Relaxed surfaces of PtAu2 (P-3m1)

Miller indices refer to the conventional cell with roughly a = 2.9 Å, c = 7.1 Å. A slab's termination, or an adsorbate's site, needn't be the most stable one. Unless it was free, the lattice is the bulk crystal's, which may come from another functional.

A (0001) slab (4 Au and 2 Pt atoms), relaxed in r2SCAN:
6
Lattice="2.855 0 0 -1.4275 2.4725 0 0 0 25.9802" pbc="T T F"
Au 1.427 0.824 7.104
Pt 0 0 9.464
Au 0 1.648 11.793
Au 1.427 0.824 14.187
Pt 0 0 16.516
Au 0 1.648 18.876

A (01-11) slab (14 Au and 7 Pt atoms), relaxed in r2SCAN:
21
Lattice="2.855 0 0 -1.4275 7.5012 0 0 0 28.2402" pbc="T T F"
Au 1.427 2.616 6.951
Au 0 5.195 6.964
Pt 0 0.188 7.326
Au 0 3.324 9.362
Au 1.427 5.836 9.431
Pt 1.427 0.886 9.574
Au 1.427 4.096 11.739
Pt 0 1.638 11.826
Au 0 6.629 11.798
Pt 1.427 2.445 14.12
Au 0 4.918 14.101
Au 1.427 7.473 14.139
Pt 0 3.252 16.414
Au 1.427 5.762 16.443
Au 1.427 0.794 16.501
Pt 1.427 4.004 18.667
Au 0 6.555 18.809
Au 0 1.566 18.878
Pt 0 4.702 20.914
Au 1.427 2.274 21.29
Au 1.427 7.196 21.276

A (02-23) slab (30 Au and 15 Pt atoms), relaxed in r2SCAN:
45
Lattice="2.855 0 0 -1.4275 15.9887 0 0 0 30.2624" pbc="T T F"
Au 0.002 14.312 7.47
Au 1.429 11.98 7.686
Pt 0.002 0.612 7.839
Au 1.429 2.958 7.762
Au 1.429 7.536 8.333
Au 0.002 5.187 8.427
Pt 0.001 9.826 8.573
Pt 1.428 1.386 10.026
Au 1.429 14.775 10.079
Au 0.001 12.289 10.291
Au 0.001 7.315 10.853
Pt 1.428 9.911 10.891
Au 1.428 4.737 11
Pt 0 2.495 11.984
Au 0.001 15.917 12.368
Au 1.428 13.334 12.582
Pt 0 10.872 13.023
Au 1.428 8.328 13.195
Au 0 5.81 13.353
Pt 1.428 3.507 14.077
Au 0 1.109 14.592
Au 0 14.523 14.811
Pt 1.427 12.009 15.131
Au 0 9.495 15.451
Au 1.427 6.92 15.67
Pt 0 4.523 16.186
Au 1.427 2.219 16.909
Au 1.427 15.69 17.068
Pt 0 13.146 17.24
Au 1.427 10.684 17.68
Au -0.001 8.101 17.894
Pt 1.427 5.535 18.278
Au -0.001 3.292 19.262
Au 1.427 0.714 19.409
Pt 1.427 14.107 19.371
Au -0.001 11.729 19.971
Pt -0.001 6.644 20.237
Au 1.426 9.243 20.183
Pt -0.001 14.192 21.69
Au 1.426 2.842 21.835
Au -0.002 0.493 21.929
Pt 1.426 7.418 22.423
Au -0.002 5.071 22.5
Au 1.426 12.038 22.577
Au -0.002 9.706 22.793

A (10-10) slab (12 Au and 6 Pt atoms), relaxed in r2SCAN:
18
Lattice="2.855 0 0 0 7.082 0 0 0 28.2308" pbc="T T F"
Au 0 5.427 7.184
Pt 1.427 0.47 8.263
Au 0 2.807 8.299
Au 1.427 4.942 9.594
Pt 0 0.16 10.584
Au 1.427 2.493 11.049
Au 0 4.776 12.085
Pt 1.427 0.032 12.923
Au 0 2.367 13.628
Au 1.427 4.715 14.603
Pt 0 7.05 15.308
Au 1.427 2.306 16.146
Au 0 4.589 17.182
Pt 1.427 6.923 17.647
Au 0 2.14 18.637
Au 1.427 4.275 19.932
Pt 0 6.612 19.968
Au 1.427 1.655 21.047

A (02-21) slab (40 Au and 20 Pt atoms), relaxed in r2SCAN:
60
Lattice="2.855 0 0 0 28.7565 0 0 0 26.3983" pbc="T T F"
Au 1.427 3.472 7.369
Pt 0 1.163 7.492
Au 0 18.212 7.48
Au 1.427 20.565 7.581
Au 0 5.746 7.969
Au 1.427 25.067 8.157
Pt 0 22.75 8.292
Au 0 27.384 8.564
Au 0 10.23 8.722
Pt 1.427 7.898 8.891
Au 1.427 12.577 9.07
Pt 1.427 0.801 9.731
Au 1.427 17.178 9.665
Pt 0 14.813 9.758
Au 0 3.212 9.997
Au 0 19.809 10.073
Au 1.427 5.575 10.629
Pt 1.427 22.302 10.575
Au 0 24.765 10.704
Pt 0 7.967 11.23
Au 1.427 10.371 11.309
Au 1.427 27.201 11.287
Au 0 12.784 11.739
Pt 0 0.894 12.027
Pt 1.427 15.242 12.067
Au 0 17.692 12.145
Au 1.427 3.36 12.527
Au 1.427 20.146 12.573
Pt 0 22.598 12.87
Au 0 5.811 13.185
Au 1.427 25.071 13.213
Pt 1.427 8.284 13.528
Au 0 10.737 13.825
Au 0 27.522 13.871
Au 1.427 13.19 14.253
Pt 0 15.64 14.331
Pt 1.427 1.232 14.372
Au 1.427 18.099 14.659
Au 0 3.681 15.112
Au 0 20.511 15.089
Pt 1.427 22.915 15.169
Au 1.427 6.117 15.695
Pt 0 8.58 15.823
Au 0 25.307 15.769
Au 1.427 11.073 16.325
Au 1.427 27.67 16.402
Pt 1.427 16.069 16.64
Pt 0 1.325 16.668
Au 0 13.705 16.733
Au 0 18.305 17.329
Pt 0 22.984 17.508
Au 1.427 20.652 17.677
Au 1.427 3.499 17.835
Pt 1.427 8.132 18.106
Au 0 5.815 18.241
Au 1.427 25.137 18.429
Au 0 10.317 18.818
Pt 1.427 0.963 18.906
Au 1.427 12.671 18.918
Au 0 27.41 19.029

A (13-42) slab (32 Au and 16 Pt atoms), relaxed in r2SCAN:
48
Lattice="8.6376 0 0 2.9756 8.5968 0 0 0 24.3268" pbc="T T F"
Au 1.534 2.618 7.168
Au 4.514 2.618 7.173
Pt 7.368 2.659 7.462
Au 3.087 4.944 7.635
Au 8.805 4.997 7.591
Pt 5.931 4.889 8.018
Au 7.334 7.21 8.252
Au 10.323 7.239 8.256
Pt 4.499 7.141 8.621
Au 2.925 0.918 8.861
Au 5.854 0.879 8.931
Pt 8.737 0.927 9.118
Au 1.466 3.349 9.824
Au 4.373 3.329 9.856
Pt 7.271 3.365 9.966
Au 8.697 5.771 10.418
Au 2.939 5.722 10.495
Pt 5.843 5.747 10.604
Au 7.268 8.129 11.048
Au 10.18 8.109 11.118
Pt 4.405 8.12 11.162
Au 2.878 1.883 11.763
Au 5.775 1.851 11.823
Pt 8.644 1.882 11.828
Pt 7.216 4.297 12.498
Au 10.084 4.328 12.504
Au 4.344 4.296 12.563
Pt 5.793 6.656 13.165
Au 8.656 6.667 13.209
Au 2.929 6.647 13.278
Pt 1.379 0.432 13.723
Au 4.283 0.457 13.831
Au 7.162 0.408 13.908
Pt 8.589 2.814 14.361
Au 5.757 2.829 14.503
Au 2.85 2.85 14.47
Pt 7.122 5.252 15.209
Au 10.005 5.299 15.396
Au 4.297 5.261 15.466
Pt 5.699 7.634 15.706
Au 8.512 7.537 16.071
Au 2.864 7.565 16.075
Pt 1.291 1.29 16.309
Au 4.135 1.235 16.692
Au 7.055 1.182 16.736
Pt 8.492 3.52 16.865
Au 2.708 3.56 17.154
Au 5.688 3.561 17.159

A (02-21) slab (20 Au and 10 Pt atoms), relaxed in r2SCAN with the first 12 atoms held:
30
Lattice="2.855 0 0 -1.4275 14.3782 0 0 0 25.9998" pbc="T T F"
Au 0 12.783 10.763
Pt 0 0.85 11.173
Au 1.427 3.296 11.583
Au 0 5.806 11.981
Pt 1.427 8.252 12.391
Au 0 10.698 12.801
Au 1.427 13.208 13.199
Pt 1.427 1.276 13.609
Au 0 3.722 14.018
Au 1.427 6.231 14.417
Pt 0 8.677 14.827
Au 1.427 11.123 15.236
Au 0 5.531 7.179
Pt 1.427 7.848 7.77
Au 0 10.219 7.753
Au 1.427 12.617 8.155
Pt 1.427 0.533 8.855
Au 0 2.921 8.855
Au 1.427 5.331 9.57
Pt 0 7.913 10.082
Au 1.427 10.345 10.298
Au 0 13.561 15.701
Pt 0 1.614 15.918
Au 1.427 4.197 16.43
Au 0 6.607 17.144
Pt 1.427 8.995 17.145
Au 0 11.289 17.845
Pt 1.427 1.68 18.23
Au 1.427 13.687 18.247
Au 0 3.996 18.821

A (10-13) slab (18 Au and 9 Pt atoms), relaxed in r2SCAN:
27
Lattice="2.855 0 0 1.4275 10.2554 0 0 0 28.9864" pbc="T T F"
Au 2.855 2.171 7.173
Pt 2.855 4.762 8.025
Au 2.855 7.591 8.076
Au 1.427 0.122 8.461
Pt 1.427 2.939 9.507
Au 1.427 6.015 10.024
Au 1.427 8.85 10.387
Pt 2.855 1.251 11.101
Au 2.855 4.135 11.654
Au 2.855 7.052 12.232
Pt 2.855 9.777 12.772
Au 1.427 2.331 13.349
Au 1.427 5.209 13.934
Pt 1.427 7.993 14.493
Au 2.855 0.522 15.052
Au 2.855 3.399 15.637
Pt 2.855 6.209 16.215
Au 2.855 8.933 16.755
Au 1.427 1.596 17.332
Pt 1.427 4.48 17.885
Au 1.427 7.136 18.599
Au 1.427 9.971 18.963
Pt 2.855 2.791 19.479
Au 2.855 5.608 20.525
Au 2.855 8.395 20.911
Pt 1.427 0.968 20.961
Au 1.427 3.56 21.813

A (13-42) slab (64 Au and 32 Pt atoms), relaxed in r2SCAN:
96
Lattice="8.6376 0 0 -2.6863 17.1936 0 0 0 25" pbc="T T F"
Au 1.539 2.674 7.204
Au 4.527 2.677 7.205
Pt 7.379 2.7 7.497
Au 0.165 5.037 7.642
Au 3.095 4.982 7.69
Au 3.062 13.541 7.78
Au 6.046 13.547 7.785
Pt 5.958 4.931 8.087
Pt 0.243 13.578 8.083
Au 1.673 15.896 8.208
Au 4.629 15.872 8.238
Au 1.674 7.263 8.331
Au 7.367 7.275 8.31
Pt -1.184 15.836 8.638
Pt 4.508 7.154 8.678
Au 2.932 0.978 8.891
Au 0.249 9.548 8.915
Au 5.886 9.507 8.906
Au 5.856 0.933 8.959
Pt 0.092 0.963 9.156
Pt 3.066 9.464 9.262
Au -1.254 11.8 9.533
Au 4.463 11.846 9.462
Pt 1.641 11.863 9.723
Au 1.47 3.343 9.888
Au 4.377 3.335 9.915
Pt 7.267 3.367 10.023
Au 3.005 14.323 10.424
Au 0.06 5.752 10.479
Au 5.907 14.291 10.461
Au 2.944 5.713 10.553
Pt 0.162 14.351 10.57
Pt 5.855 5.74 10.673
Au 1.599 16.751 11.031
Au 7.286 8.125 11.1
Au 4.51 16.722 11.076
Au 1.526 8.076 11.209
Pt 4.423 8.085 11.245
Pt -1.259 16.757 11.197
Au 0.129 10.497 11.732
Au 5.845 10.508 11.654
Au 2.882 1.884 11.848
Pt 2.993 10.493 11.777
Au 5.769 1.842 11.898
Pt -0.005 1.888 11.895
Au -1.314 12.835 12.424
Pt 1.552 12.879 12.425
Au 4.423 12.863 12.367
Au 1.458 4.326 12.576
Au 4.36 4.299 12.633
Pt 7.23 4.283 12.575
Pt 0.15 15.274 13.105
Au 3.013 15.32 13.102
Pt 5.789 6.669 13.223
Au 5.9 15.278 13.152
Au 0.016 6.665 13.268
Au 2.937 6.654 13.347
Pt 1.403 0.405 13.803
Au -1.382 9.086 13.791
Pt 4.359 9.077 13.755
Au 4.272 0.44 13.924
Au 1.496 9.037 13.9
Au 7.183 0.411 13.969
Pt 2.927 11.422 14.327
Pt -0.017 2.811 14.43
Au 5.839 11.448 14.447
Au 2.876 2.871 14.539
Au 0.085 11.41 14.521
Au 5.777 2.839 14.576
Pt 1.515 13.795 14.977
Au -1.325 13.818 15.112
Au 4.405 13.827 15.085
Pt 7.141 5.299 15.277
Au 4.319 5.316 15.538
Au 1.398 5.362 15.467
Pt 5.716 7.698 15.738
Pt 0.052 16.198 15.844
Au 2.927 16.229 16.041
Au -0.104 7.614 16.085
Au 2.897 7.655 16.094
Au 5.851 16.184 16.109
Pt 4.275 10.008 16.322
Pt 1.329 1.326 16.362
Au -1.529 9.899 16.669
Au 1.415 9.887 16.69
Au 4.154 1.29 16.762
Au 7.109 1.266 16.792
Pt -0.099 3.584 16.917
Pt 2.824 12.231 16.913
Au 2.736 3.615 17.215
Au 5.72 3.621 17.22
Au 5.687 12.18 17.31
Au -0.02 12.125 17.358
Pt 1.404 14.462 17.503
Au -1.394 14.487 17.796
Au 4.255 14.485 17.795

A (01-12) slab (16 Au and 8 Pt atoms), relaxed in r2SCAN:
24
Lattice="2.855 0 0 0 8.6376 0 0 0 29.7373" pbc="T T F"
Au 1.427 2.236 7.118
Pt 0 0.078 8.036
Au 1.427 6.352 8.243
Au 0 3.968 8.818
Pt 1.427 1.597 9.924
Au 0 7.632 10.533
Au 1.427 5.168 11.031
Pt 0 2.894 11.871
Au 1.427 0.461 12.513
Au 0 6.583 13.146
Pt 1.427 4.249 13.864
Au 0 1.871 14.563
Au 1.427 8.038 15.174
Pt 0 5.659 15.873
Au 1.427 3.325 16.592
Au 0 0.81 17.225
Pt 1.427 7.015 17.866
Au 0 4.741 18.706
Au 1.427 2.276 19.205
Pt 0 8.312 19.813
Au 1.427 5.94 20.919
Au 0 3.557 21.495
Pt 1.427 1.193 21.702
Au 0 7.673 22.619

A (11-23) slab (40 Au and 20 Pt atoms), relaxed in r2SCAN:
60
Lattice="8.6376 0 0 2.831 9.4761 0 0 0 26.4576" pbc="T T F"
Au 7.226 7.171 7.243
Au 4.273 7.162 7.255
Pt 9.987 7.229 7.543
Au 1.413 0.306 8.212
Au 4.372 0.306 8.22
Au 2.818 4.984 8.155
Au 5.781 4.972 8.192
Pt 7.137 0.353 8.594
Pt 8.554 5.116 8.553
Au 1.361 2.889 9.197
Au 4.318 2.883 9.232
Pt 7.134 2.993 9.611
Au 5.792 7.691 9.594
Au 2.932 7.719 9.69
Pt 8.595 7.739 9.752
Au 2.925 0.876 10.655
Au 4.381 5.469 10.707
Pt 5.734 0.912 10.833
Au 8.701 0.915 10.779
Au 10.138 5.528 10.782
Pt 7.184 5.576 10.883
Au 2.937 3.378 11.909
Pt 5.772 3.434 12.033
Au 8.68 3.447 11.99
Au 4.399 8.14 12.022
Pt 7.202 8.189 12.047
Au 10.095 8.199 12.043
Au 1.521 1.263 13.198
Pt 4.37 1.292 13.203
Au 2.964 5.954 13.204
Au 7.234 1.321 13.254
Pt 5.827 5.983 13.254
Au 8.677 6.012 13.259
Pt 4.425 3.841 14.425
Au 2.934 8.552 14.414
Pt 5.826 8.563 14.411
Au 8.63 8.612 14.435
Au 1.518 3.829 14.467
Au 7.261 3.898 14.549
Pt 3.014 1.699 15.575
Pt 4.464 6.363 15.624
Au 8.697 1.747 15.676
Au 10.135 6.36 15.679
Au 5.817 1.807 15.751
Au 7.273 6.399 15.803
Pt 4.434 9.013 16.706
Pt 3.064 4.282 16.847
Au 10.097 9.033 16.768
Au 7.237 9.06 16.864
Au 5.88 4.392 17.225
Au 8.837 4.386 17.26
Pt 1.644 2.16 17.905
Pt 3.061 6.922 17.863
Au 5.826 6.969 18.238
Au 8.784 6.97 18.246
Au 4.417 2.303 18.266
Au 7.379 2.291 18.303
Pt 0.211 0.047 18.914
Au 2.972 0.104 19.215
Au 5.924 0.113 19.203

A (10-11) slab (28 Au and 14 Pt atoms), relaxed in r2SCAN with the first 20 atoms held:
42
Lattice="2.855 0 0 0 15.0024 0 0 0 30.5603" pbc="T T F"
Pt 1.427 5.871 11.779
Pt 0 13.373 11.779
Au 1.427 3.12 12.564
Au 0 10.621 12.564
Au 1.427 0.307 13.328
Au 0 7.808 13.328
Pt 0 5.056 14.113
Pt 1.427 12.558 14.113
Au 0 2.305 14.898
Au 1.427 9.806 14.898
Au 1.427 6.993 15.662
Au 0 14.494 15.662
Pt 1.427 4.241 16.447
Pt 0 11.743 16.447
Au 1.427 1.49 17.233
Au 0 8.991 17.233
Au 0 6.178 17.996
Au 1.427 13.679 17.996
Pt 0 3.426 18.782
Pt 1.427 10.928 18.782
Pt 0 0.028 7.587
Au 0 12.269 7.834
Au 1.427 5.069 7.936
Au 1.427 2.279 8.259
Au 0 9.47 8.514
Pt 0 6.809 9.534
Pt 1.427 14.171 9.641
Au 0 3.96 10.164
Au 1.427 11.402 10.164
Au 0 1.234 10.908
Au 1.427 8.685 10.978
Au 1.427 8.114 19.583
Au 0 0.562 19.652
Au 1.427 5.397 20.396
Au 0 12.839 20.397
Pt 1.427 2.628 20.919
Pt 0 9.99 21.026
Au 0 7.329 22.046
Au 1.427 14.52 22.301
Au 1.427 11.73 22.624
Au 0 4.53 22.726
Pt 0 1.769 22.973
